Relaxed structures from a DFT study of interstitial H at the Si core of the Frank partial of vacancy type in SiC (P63mc)

They can include metastable forms and reference structures, such as a clean host or a free molecule. Learned potentials proposed many of the starting structures, and made any amorphous part.

The defect in the dipole's cell (C360HSi360, charge +1), relaxed in r2SCAN:
721
Lattice="15.9459 -19.0004 0.0069 16.0182 19.0004 0.1043 0 0 12.3107" pbc="T T T"
Si 19.473 -8.435 0.048
C 21.252 -8.995 0.052
C 14.195 -6.489 0.05
C 19.481 -6.546 0.071
Si 15.981 -5.931 0.068
Si 21.235 -5.867 0.073
C 16.03 -4.06 0.103
C 21.253 -3.998 0.092
C 10.709 -3.708 0.067
Si 17.792 -3.44 0.107
Si 12.548 -3.337 0.103
C 17.87 -1.566 0.143
Si 21.357 -0.916 0.144
C 8.988 2.864 0.119
Si 21.243 3.995 0.141
Si 16.025 4.059 0.149
C 10.687 5.604 0.116
Si 7.117 5.746 0.066
C 16.007 5.931 0.122
C 21.274 5.853 0.106
Si 12.455 6.375 0.119
Si 17.765 6.575 0.113
C 7.127 7.655 0.065
C 12.467 8.253 0.097
C 17.767 8.466 0.09
Si 10.658 8.68 0.087
Si 15.989 9.08 0.091
C 10.662 10.563 0.066
C 12.691 -1.512 0.185
Si 10.979 -0.871 0.235
Si 16.128 -0.937 0.156
C 16.117 0.929 0.184
Si 14.381 1.55 0.203
Si 19.531 1.554 0.211
C 14.29 3.41 0.16
C 19.489 3.424 0.152
Si 10.731 3.745 0.153
C 11.042 0.918 0.293
C 21.272 0.916 0.29
Si 9.221 1.023 0.398
Si 6.356 0.231 1.223
C 4.494 -0.357 1.345
C 7.999 -3.317 1.406
C 2.629 -2.901 1.445
Si 4.459 -2.305 1.418
Si 0.795 0.324 1.426
C 25.264 0.455 1.356
C 16.785 -16.753 1.47
C 18.618 -14.2 1.52
C 13.233 -14.039 1.502
Si 15.033 -13.487 1.514
Si 20.407 -13.518 1.548
C 15.041 -11.57 1.543
C 9.73 -11.101 1.519
Si 13.286 -10.822 1.537
C 7.944 -8.388 1.502
Si 11.513 -8.148 1.54
C 6.165 -5.674 1.477
Si 7.97 -5.223 1.462
Si 24.23 -1.11 1.541
C 30.897 -0.307 1.54
Si 27.195 0.53 1.484
C 6.349 2.285 1.479
Si 2.667 2.879 1.47
C 20.401 -11.587 1.574
Si 18.608 -10.996 1.562
C 18.598 -9.095 1.581
C 13.265 -8.932 1.555
C 23.924 -8.746 1.601
Si 16.83 -8.457 1.577
Si 22.118 -8.306 1.596
C 16.844 -6.567 1.603
C 22.118 -6.436 1.61
C 11.519 -6.266 1.557
Si 18.609 -5.938 1.613
Si 13.339 -5.833 1.591
Si 23.865 -5.712 1.601
C 18.645 -4.063 1.64
C 13.398 -3.984 1.637
C 23.844 -3.888 1.6
Si 15.181 -3.419 1.648
Si 20.394 -3.408 1.638
Si 9.817 -3.011 1.609
Si 25.501 -2.981 1.593
C 29.113 -2.935 1.568
C 27.367 2.518 1.568
Si 29.192 3.027 1.578
Si 8.038 3.307 1.632
Si 23.876 3.802 1.579
C 8.029 5.218 1.618
C 23.932 5.645 1.593
Si 25.754 6.004 1.602
Si 9.776 6.096 1.646
Si 20.409 6.516 1.639
C 9.796 7.981 1.628
Si 7.981 8.373 1.606
C 15.122 8.423 1.634
C 20.416 8.394 1.621
Si 23.994 8.725 1.61
Si 13.328 8.94 1.631
Si 18.653 9.081 1.625
C 13.319 10.84 1.608
C 18.641 10.978 1.607
Si 11.511 11.295 1.602
Si 22.202 11.418 1.603
Si 16.858 11.634 1.604
C 11.497 13.212 1.59
C 16.842 13.556 1.584
Si 13.22 14.084 1.582
Si 18.64 14.174 1.577
Si 14.977 16.753 1.556
C 15.277 -1.554 1.695
C 20.486 -1.545 1.675
Si 13.548 -0.916 1.722
Si 18.723 -0.941 1.685
C 18.673 0.925 1.728
Si 16.939 1.564 1.72
C 11.677 3.321 1.704
C 16.888 3.44 1.691
C 22.088 3.363 1.686
Si 13.406 3.99 1.695
Si 18.629 4.063 1.682
C 13.37 5.841 1.662
C 18.637 5.935 1.655
Si 15.122 6.538 1.657
C 9.95 -1.18 1.803
C 13.565 0.926 1.754
Si 11.825 1.506 1.806
Si 22.157 1.522 1.86
C 8.764 -0.069 2.046
C 7.282 -0.559 2.611
Si 24.485 1.271 2.827
Si 7.181 -2.51 2.9
Si 3.569 0.306 2.917
C 14.044 -16.693 3.007
Si 15.879 -16.097 3.015
C 15.914 -14.172 3.048
Si 12.383 -13.298 3.045
Si 8.846 -7.848 3.041
C 8.832 -5.95 3.019
Si 5.313 -4.946 3.008
C 5.346 -3.003 2.968
C 1.721 -0.325 2.955
C 28.069 -0.274 3.042
C 3.588 2.238 3
Si 5.406 2.908 3.027
Si 17.715 -13.555 3.063
C 17.717 -11.636 3.094
C 12.381 -11.386 3.071
Si 15.943 -10.969 3.087
Si 21.264 -10.885 3.122
Si 10.636 -10.57 3.061
C 15.935 -9.074 3.109
C 21.252 -8.995 3.129
C 10.599 -8.68 3.072
Si 14.178 -8.367 3.101
Si 19.473 -8.434 3.126
Si 24.798 -8.042 3.141
C 14.196 -6.489 3.128
C 19.481 -6.545 3.149
C 24.8 -6.168 3.139
Si 15.981 -5.93 3.145
Si 10.661 -5.572 3.095
Si 26.524 -5.275 3.135
C 10.709 -3.708 3.145
Si 22.99 -3.316 3.136
C 26.497 -3.341 3.128
Si 28.165 -2.342 3.102
C 23.155 -1.406 3.115
Si 29.974 0.355 3.075
C 24.696 3.083 3.101
Si 26.548 3.323 3.114
C 5.383 4.872 3.08
C 26.599 5.242 3.138
Si 7.117 5.746 3.144
Si 23.072 6.328 3.141
C 7.127 7.655 3.142
C 23.076 8.2 3.149
C 10.662 10.563 3.143
C 21.304 10.847 3.144
C 15.974 10.982 3.147
Si 14.175 11.551 3.143
Si 19.538 11.588 3.142
C 14.149 13.493 3.124
C 19.529 13.507 3.12
Si 15.931 14.187 3.119
C 15.905 16.117 3.097
Si 17.731 16.75 3.085
Si 21.235 -5.866 3.151
C 16.03 -4.059 3.181
C 21.253 -3.995 3.17
Si 17.792 -3.439 3.185
Si 12.548 -3.337 3.18
C 17.872 -1.563 3.223
Si 16.128 -0.935 3.235
Si 21.346 -0.925 3.218
C 8.988 2.864 3.197
C 14.29 3.41 3.239
C 19.48 3.427 3.226
Si 10.731 3.745 3.231
Si 21.23 4.01 3.203
Si 16.025 4.059 3.228
C 10.688 5.604 3.194
C 16.008 5.931 3.2
C 21.27 5.859 3.181
Si 12.455 6.374 3.196
Si 17.765 6.575 3.191
C 12.467 8.253 3.174
C 17.767 8.465 3.168
Si 10.659 8.68 3.164
Si 21.32 8.959 3.156
Si 15.989 9.079 3.168
C 12.691 -1.511 3.263
Si 10.98 -0.871 3.312
C 16.12 0.931 3.266
C 21.216 0.911 3.326
Si 14.382 1.55 3.283
Si 19.483 1.557 3.267
C 11.042 0.918 3.371
Si 9.222 1.023 3.475
Si 6.356 0.231 4.301
C 4.494 -0.357 4.423
C 25.284 0.453 4.446
C 16.786 -16.753 4.548
Si 7.97 -5.223 4.54
C 7.999 -3.317 4.484
C 2.629 -2.901 4.522
Si 4.458 -2.305 4.496
Si 0.796 0.324 4.503
Si 2.668 2.879 4.547
C 18.618 -14.2 4.598
C 13.233 -14.039 4.58
Si 15.035 -13.487 4.592
Si 20.407 -13.518 4.625
C 15.041 -11.57 4.621
C 9.726 -11.106 4.597
Si 18.608 -10.996 4.639
Si 13.285 -10.823 4.614
C 13.265 -8.932 4.633
C 7.944 -8.388 4.58
Si 11.514 -8.148 4.617
C 11.519 -6.267 4.635
C 6.165 -5.674 4.554
C 29.114 -2.936 4.646
Si 24.241 -1.123 4.622
C 30.899 -0.307 4.617
Si 27.225 0.522 4.559
C 6.349 2.285 4.557
C 27.372 2.517 4.645
Si 14.978 16.753 4.634
C 20.401 -11.587 4.652
C 18.598 -9.095 4.659
C 23.924 -8.746 4.679
Si 16.83 -8.457 4.655
Si 22.118 -8.306 4.673
C 16.844 -6.567 4.681
C 22.118 -6.435 4.687
Si 18.609 -5.937 4.691
Si 13.339 -5.832 4.669
Si 23.865 -5.712 4.679
C 18.646 -4.062 4.718
C 13.398 -3.983 4.715
C 23.844 -3.887 4.677
Si 15.181 -3.418 4.726
Si 20.394 -3.406 4.718
Si 9.817 -3.011 4.687
Si 25.506 -2.99 4.67
Si 29.2 3.028 4.656
Si 8.038 3.307 4.71
Si 23.871 3.779 4.65
C 8.029 5.218 4.696
C 23.926 5.625 4.673
C 13.37 5.841 4.74
C 18.637 5.935 4.734
Si 25.748 5.998 4.678
Si 9.776 6.096 4.724
Si 15.122 6.537 4.735
Si 20.408 6.516 4.72
C 9.796 7.981 4.706
Si 7.981 8.373 4.683
C 15.122 8.423 4.712
C 20.416 8.393 4.7
Si 23.993 8.725 4.688
Si 13.328 8.94 4.709
Si 18.653 9.081 4.703
C 13.319 10.84 4.686
C 18.641 10.977 4.684
Si 11.511 11.295 4.68
Si 22.202 11.417 4.68
Si 16.858 11.634 4.682
C 11.498 13.212 4.667
C 16.842 13.556 4.661
Si 13.221 14.083 4.66
Si 18.64 14.174 4.654
C 15.277 -1.554 4.773
C 20.489 -1.54 4.756
Si 13.548 -0.916 4.8
Si 18.724 -0.937 4.767
C 13.566 0.926 4.832
C 18.685 0.932 4.821
Si 16.943 1.564 4.806
C 11.677 3.321 4.782
C 16.889 3.44 4.771
C 22.07 3.37 4.758
Si 13.406 3.99 4.773
Si 18.629 4.063 4.765
C 9.95 -1.18 4.88
Si 11.825 1.506 4.885
Si 21.902 1.576 4.879
C 8.764 -0.069 5.123
H 23.306 1.06 5.187
C 7.282 -0.559 5.688
C 5.346 -3.003 6.045
Si 7.181 -2.509 5.978
C 1.721 -0.324 6.033
Si 3.569 0.306 5.995
Si 24.755 1.262 6.012
C 14.047 -16.692 6.086
Si 15.881 -16.096 6.093
C 15.915 -14.172 6.126
Si 17.716 -13.555 6.14
Si 12.385 -13.299 6.124
C 12.379 -11.389 6.149
Si 10.635 -10.57 6.139
C 10.599 -8.681 6.148
Si 8.846 -7.848 6.118
C 8.832 -5.95 6.097
Si 5.313 -4.946 6.085
C 28.078 -0.272 6.127
C 3.588 2.238 6.077
Si 5.406 2.908 6.104
C 17.717 -11.636 6.171
Si 15.943 -10.968 6.165
Si 21.264 -10.885 6.199
C 15.936 -9.073 6.186
C 21.252 -8.995 6.207
Si 14.178 -8.367 6.179
Si 19.473 -8.434 6.204
Si 24.798 -8.042 6.219
C 14.196 -6.489 6.205
C 19.482 -6.544 6.226
C 24.8 -6.168 6.216
Si 15.981 -5.93 6.223
Si 21.236 -5.865 6.229
Si 10.661 -5.572 6.173
Si 26.524 -5.275 6.213
C 21.255 -3.993 6.248
C 10.709 -3.708 6.222
Si 22.993 -3.313 6.215
C 26.499 -3.34 6.207
Si 28.169 -2.342 6.182
C 23.165 -1.399 6.19
Si 29.979 0.356 6.155
C 24.68 3.061 6.184
Si 26.571 3.332 6.197
C 5.383 4.872 6.157
C 26.594 5.24 6.217
Si 7.117 5.746 6.222
Si 23.072 6.329 6.221
C 7.127 7.655 6.22
C 23.076 8.201 6.225
C 17.767 8.465 6.246
Si 10.659 8.68 6.242
Si 21.32 8.959 6.234
Si 15.989 9.079 6.246
C 10.663 10.563 6.221
C 21.304 10.847 6.222
C 15.974 10.982 6.225
Si 14.175 11.551 6.221
Si 19.538 11.588 6.219
C 14.149 13.493 6.202
C 19.529 13.507 6.198
Si 15.931 14.187 6.197
C 15.906 16.117 6.175
Si 17.731 16.751 6.163
C 16.031 -4.059 6.259
Si 17.793 -3.438 6.264
Si 12.548 -3.337 6.258
C 17.872 -1.563 6.302
C 12.691 -1.511 6.341
Si 16.129 -0.936 6.314
Si 21.357 -0.914 6.297
C 16.121 0.93 6.347
C 8.988 2.864 6.275
C 14.29 3.41 6.317
C 19.484 3.426 6.31
Si 10.731 3.745 6.309
Si 21.234 4.007 6.313
Si 16.025 4.059 6.308
C 10.688 5.604 6.271
C 16.008 5.931 6.278
C 21.272 5.857 6.262
Si 12.455 6.375 6.274
Si 17.765 6.575 6.271
C 12.467 8.253 6.252
Si 10.979 -0.871 6.39
C 11.042 0.918 6.449
C 21.258 0.926 6.444
Si 14.383 1.55 6.362
Si 19.505 1.557 6.384
Si 9.222 1.023 6.553
Si 6.356 0.231 7.378
C 4.494 -0.357 7.5
C 16.786 -16.752 7.626
C 6.165 -5.674 7.632
Si 7.97 -5.223 7.618
C 7.998 -3.317 7.561
C 2.629 -2.901 7.6
Si 4.458 -2.305 7.573
Si 0.797 0.324 7.582
C 25.326 0.432 7.564
C 6.349 2.285 7.635
Si 2.668 2.879 7.625
C 18.619 -14.199 7.675
C 13.235 -14.037 7.658
Si 15.036 -13.486 7.669
Si 20.408 -13.518 7.703
C 15.041 -11.569 7.698
C 20.401 -11.587 7.729
C 9.729 -11.101 7.675
Si 18.608 -10.995 7.717
Si 13.286 -10.823 7.692
C 18.598 -9.095 7.736
C 13.265 -8.932 7.71
Si 16.83 -8.456 7.732
C 7.944 -8.387 7.657
Si 11.513 -8.148 7.694
C 11.519 -6.267 7.712
Si 13.339 -5.833 7.746
Si 25.505 -2.987 7.748
C 29.115 -2.936 7.725
Si 24.238 -1.119 7.706
C 30.901 -0.306 7.697
Si 27.247 0.52 7.666
C 27.377 2.519 7.726
Si 29.202 3.03 7.736
C 23.933 5.641 7.747
C 11.498 13.213 7.746
C 16.842 13.556 7.739
Si 13.221 14.084 7.738
Si 18.64 14.174 7.732
Si 14.979 16.753 7.712
C 23.924 -8.746 7.756
Si 22.118 -8.306 7.751
C 16.845 -6.567 7.758
C 22.118 -6.435 7.765
Si 18.61 -5.937 7.768
Si 23.866 -5.712 7.756
C 18.648 -4.061 7.796
C 13.398 -3.984 7.793
C 23.846 -3.887 7.753
Si 15.181 -3.419 7.804
Si 20.396 -3.403 7.795
Si 9.817 -3.011 7.764
C 20.494 -1.538 7.832
Si 18.728 -0.94 7.846
Si 8.037 3.307 7.787
C 16.891 3.439 7.85
C 22.089 3.363 7.843
Si 23.872 3.8 7.753
Si 18.632 4.062 7.848
C 8.029 5.218 7.773
C 13.37 5.841 7.818
C 18.638 5.935 7.813
Si 25.753 6.005 7.764
Si 9.775 6.097 7.802
Si 15.122 6.538 7.813
Si 20.41 6.515 7.801
C 9.796 7.981 7.784
Si 7.981 8.374 7.761
C 15.122 8.423 7.79
C 20.416 8.393 7.778
Si 23.994 8.725 7.765
Si 13.328 8.94 7.786
Si 18.653 9.081 7.781
C 13.319 10.841 7.764
C 18.642 10.977 7.762
Si 11.511 11.296 7.758
Si 22.202 11.418 7.758
Si 16.858 11.634 7.76
C 15.277 -1.554 7.851
Si 13.548 -0.916 7.878
C 13.566 0.926 7.91
C 18.686 0.926 7.907
Si 16.947 1.563 7.886
C 11.677 3.321 7.86
Si 13.406 3.99 7.851
C 9.949 -1.18 7.958
Si 11.825 1.506 7.962
Si 22.167 1.522 8.024
C 8.764 -0.069 8.201
C 7.282 -0.559 8.766
Si 24.49 1.272 9.019
C 5.346 -3.003 9.123
Si 7.181 -2.51 9.055
C 1.722 -0.324 9.111
Si 3.569 0.306 9.073
C 14.047 -16.692 9.165
Si 15.881 -16.096 9.171
C 15.915 -14.172 9.203
Si 17.715 -13.555 9.218
Si 12.385 -13.296 9.202
C 17.717 -11.636 9.249
C 12.383 -11.385 9.227
Si 15.943 -10.968 9.243
Si 10.638 -10.568 9.217
C 10.599 -8.679 9.226
Si 8.846 -7.848 9.196
C 8.832 -5.95 9.174
Si 5.313 -4.946 9.163
C 28.085 -0.273 9.214
Si 29.98 0.356 9.238
C 3.588 2.238 9.155
Si 5.406 2.908 9.182
C 5.383 4.872 9.235
Si 17.731 16.751 9.241
Si 21.264 -10.885 9.277
C 15.935 -9.074 9.264
C 21.252 -8.995 9.284
Si 14.178 -8.367 9.256
Si 19.473 -8.434 9.281
Si 24.798 -8.042 9.296
C 14.196 -6.489 9.283
C 19.482 -6.545 9.304
C 24.8 -6.168 9.294
Si 15.981 -5.931 9.301
Si 21.236 -5.866 9.307
Si 10.661 -5.572 9.25
Si 26.524 -5.273 9.292
C 16.031 -4.06 9.336
C 21.255 -3.995 9.325
C 10.709 -3.708 9.3
Si 17.793 -3.439 9.341
Si 12.548 -3.337 9.336
Si 22.993 -3.317 9.293
C 26.498 -3.338 9.286
Si 28.168 -2.341 9.261
C 23.162 -1.413 9.269
C 24.701 3.09 9.259
Si 26.552 3.326 9.276
C 26.602 5.245 9.294
C 10.687 5.604 9.349
Si 7.117 5.746 9.299
C 21.274 5.853 9.339
Si 23.072 6.332 9.299
Si 17.766 6.575 9.348
C 7.127 7.655 9.298
C 23.076 8.204 9.302
C 12.467 8.253 9.33
C 17.767 8.465 9.324
Si 10.658 8.68 9.32
Si 21.32 8.96 9.312
Si 15.99 9.08 9.324
C 10.663 10.563 9.299
C 21.304 10.848 9.299
C 15.974 10.982 9.303
Si 14.175 11.551 9.299
Si 19.538 11.589 9.297
C 14.149 13.493 9.28
C 19.529 13.508 9.275
Si 15.931 14.187 9.275
C 15.906 16.117 9.254
C 17.873 -1.565 9.379
C 12.69 -1.512 9.418
Si 16.13 -0.936 9.391
Si 21.36 -0.913 9.379
C 16.121 0.929 9.424
Si 14.384 1.55 9.439
Si 19.535 1.554 9.45
C 8.988 2.864 9.352
C 14.291 3.41 9.395
C 19.489 3.423 9.386
Si 10.731 3.745 9.386
Si 21.243 3.995 9.382
Si 16.026 4.058 9.385
C 16.008 5.931 9.356
Si 12.455 6.375 9.352
Si 10.979 -0.871 9.468
C 11.041 0.918 9.526
C 21.277 0.919 9.52
Si 9.221 1.023 9.63
Si 6.356 0.231 10.456
C 7.999 -3.317 10.639
C 4.494 -0.357 10.578
C 25.267 0.456 10.595
C 16.785 -16.753 10.704
C 13.234 -14.038 10.735
Si 15.034 -13.487 10.747
C 7.944 -8.387 10.735
C 6.165 -5.673 10.71
Si 7.97 -5.223 10.695
C 2.629 -2.901 10.678
Si 4.459 -2.305 10.651
Si 0.796 0.324 10.661
Si 27.198 0.53 10.724
C 6.349 2.285 10.712
Si 2.668 2.879 10.703
C 18.618 -14.2 10.753
Si 20.407 -13.518 10.781
C 15.042 -11.57 10.776
C 20.401 -11.587 10.807
C 9.73 -11.099 10.752
Si 18.608 -10.996 10.795
Si 13.287 -10.822 10.77
C 18.598 -9.095 10.814
C 13.265 -8.931 10.788
C 23.924 -8.746 10.834
Si 16.83 -8.457 10.81
Si 22.118 -8.306 10.828
Si 11.514 -8.147 10.772
C 16.844 -6.567 10.836
C 22.118 -6.436 10.842
C 11.519 -6.266 10.79
Si 18.609 -5.938 10.846
Si 13.339 -5.833 10.824
Si 23.866 -5.712 10.834
C 23.846 -3.889 10.831
Si 9.817 -3.011 10.842
Si 25.502 -2.98 10.827
C 29.114 -2.936 10.804
Si 24.233 -1.108 10.78
C 30.901 -0.307 10.777
C 27.369 2.519 10.802
Si 29.194 3.028 10.812
Si 23.876 3.803 10.819
C 23.933 5.646 10.825
Si 25.755 6.005 10.838
Si 7.981 8.374 10.839
Si 23.994 8.726 10.843
C 13.319 10.841 10.841
C 18.642 10.978 10.84
Si 11.511 11.296 10.836
Si 22.202 11.418 10.836
Si 16.858 11.634 10.837
C 11.497 13.213 10.824
C 16.842 13.556 10.817
Si 13.22 14.084 10.816
Si 18.64 14.174 10.81
Si 14.978 16.753 10.791
C 18.647 -4.063 10.873
C 13.397 -3.984 10.87
Si 15.18 -3.419 10.881
Si 20.396 -3.405 10.872
C 15.276 -1.555 10.927
C 20.492 -1.542 10.91
Si 18.729 -0.938 10.921
Si 8.037 3.307 10.865
C 11.677 3.321 10.937
C 16.893 3.439 10.926
C 22.091 3.36 10.92
Si 13.405 3.99 10.928
Si 18.635 4.059 10.921
C 8.029 5.218 10.851
C 13.369 5.841 10.895
C 18.639 5.934 10.89
Si 9.775 6.096 10.879
Si 15.121 6.538 10.89
Si 20.411 6.513 10.876
C 9.796 7.981 10.861
C 15.122 8.423 10.867
C 20.417 8.393 10.855
Si 13.328 8.941 10.864
Si 18.653 9.081 10.858
C 9.95 -1.18 11.036
Si 13.547 -0.916 10.955
C 13.564 0.925 10.986
C 18.694 0.928 10.976
Si 11.824 1.506 11.039
Si 16.953 1.563 10.96
Si 22.166 1.516 11.102
C 8.764 -0.069 11.278
C 7.282 -0.559 11.844
Si 7.181 -2.51 12.133
Si 24.48 1.273 12.074
C 14.043 -16.692 12.241
Si 15.878 -16.097 12.248
Si 5.313 -4.946 12.241
C 5.346 -3.003 12.201
C 1.722 -0.325 12.189
Si 3.57 0.306 12.151
C 3.588 2.238 12.233
C 15.914 -14.172 12.281
Si 17.715 -13.555 12.296
Si 12.384 -13.297 12.279
C 17.717 -11.636 12.326
C 12.383 -11.385 12.304
Si 15.943 -10.969 12.32
Si 10.638 -10.568 12.294
C 15.935 -9.074 12.342
C 10.599 -8.679 12.305
Si 14.178 -8.367 12.334
Si 8.846 -7.848 12.274
C 8.832 -5.95 12.252
Si 10.661 -5.572 12.328
Si 28.163 -2.338 12.337
C 23.155 -1.418 12.346
C 28.064 -0.271 12.281
Si 29.969 0.356 12.311
Si 5.406 2.908 12.26
C 24.697 3.09 12.335
Si 26.547 3.325 12.35
C 5.383 4.872 12.313
C 15.906 16.116 12.331
Si 17.731 16.75 12.319
Si 21.264 -10.885 12.354
Si 24.798 -8.042 12.374
C 24.8 -6.168 12.372
Si 26.523 -5.272 12.369
Si 22.991 -3.318 12.369
C 26.495 -3.339 12.363
C 26.601 5.245 12.371
Si 23.073 6.333 12.374
C 23.076 8.204 12.381
Si 21.32 8.96 12.389
C 21.304 10.848 12.377
C 15.974 10.982 12.38
Si 14.175 11.551 12.376
Si 19.538 11.589 12.375
C 14.149 13.493 12.357
C 19.529 13.508 12.353
Si 15.931 14.187 12.352
